Relaxed crystal structures

GaAl7C32N16H32Br24 (C2), relaxed in r2SCAN+D4:
{"group": "C2", "cell": {"a": 22.34, "b": 13.542, "c": 14.1, "beta": 126.06}, "sites": [["Ga", "2a", 0, 0, 0], ["Al", "2a", 0, 0.4982, 0], ["Al", "2b", 0, 0.4613, 0.5], ["Al", "2b", 0, 0.9606, 0.5], ["Al", "4c", 0.25, 0.2114, 0.5001], ["Al", "4c", 0.2498, 0.7482, 0.9996], ["C", "4c", 0.0318, 0.0562, 0.2383], ["C", "4c", 0.0324, 0.5546, 0.2354], ["C", "4c", 0.0323, 0.9049, 0.7327], ["C", "4c", 0.0325, 0.405, 0.7354], ["C", "4c", 0.0355, 0.047, 0.3393], ["C", "4c", 0.0358, 0.4135, 0.8362], ["C", "4c", 0.0356, 0.5461, 0.3362], ["C", "4c", 0.0359, 0.9142, 0.8335], ["C", "4c", 0.2142, 0.1633, 0.1639], ["C", "4c", 0.2144, 0.7961, 0.6638], ["C", "4c", 0.2151, 0.2966, 0.6646], ["C", "4c", 0.2145, 0.663, 0.1638], ["C", "4c", 0.2174, 0.1549, 0.2646], ["C", "4c", 0.2184, 0.3051, 0.7654], ["C", "4c", 0.2179, 0.6544, 0.2646], ["C", "4c", 0.2176, 0.8045, 0.7645], ["N", "4c", 0.0033, 0.471, 0.3515], ["N", "4c", 0.0035, 0.4886, 0.8515], ["N", "4c", 0.0036, 0.9709, 0.3542], ["N", "4c", 0.0039, 0.9901, 0.8479], ["N", "4c", 0.2463, 0.7387, 0.148], ["N", "4c", 0.2468, 0.2209, 0.6488], ["N", "4c", 0.2466, 0.2385, 0.1486], ["N", "4c", 0.2467, 0.7209, 0.6485], ["H", "4c", 0.0571, 0.1184, 0.2265], ["H", "4c", 0.0584, 0.3432, 0.7243], ["H", "4c", 0.0582, 0.6164, 0.2242], ["H", "4c", 0.0578, 0.8428, 0.7211], ["H", "4c", 0.0643, 0.1012, 0.4085], ["H", "4c", 0.0648, 0.3589, 0.905], ["H", "4c", 0.0646, 0.6007, 0.405], ["H", "4c", 0.0647, 0.8601, 0.903], ["H", "4c", 0.1853, 0.1088, 0.0951], ["H", "4c", 0.1854, 0.8506, 0.595], ["H", "4c", 0.1859, 0.6082, 0.0953], ["H", "4c", 0.1865, 0.3514, 0.5961], ["H", "4c", 0.1915, 0.0931, 0.2756], ["H", "4c", 0.1924, 0.5923, 0.2761], ["H", "4c", 0.1917, 0.8663, 0.7756], ["H", "4c", 0.1929, 0.3673, 0.7769], ["Br", "2a", 0, 0.1729, 0], ["Br", "2a", 0, 0.6697, 0], ["Br", "2b", 0, 0.2897, 0.5], ["Br", "2b", 0, 0.7886, 0.5], ["Br", "4c", 0.1161, 0.4229, 0.1195], ["Br", "4c", 0.1163, 0.5361, 0.6195], ["Br", "4c", 0.1169, 0.0351, 0.621], ["Br", "4c", 0.1167, 0.923, 0.1201], ["Br", "4c", 0.134, 0.1734, 0.8806], ["Br", "4c", 0.134, 0.287, 0.3812], ["Br", "4c", 0.1335, 0.6734, 0.8801], ["Br", "4c", 0.1337, 0.7863, 0.3804], ["Br", "4c", 0.2498, 0.0398, 0.4998], ["Br", "4c", 0.2499, 0.9198, 0.9996]]}
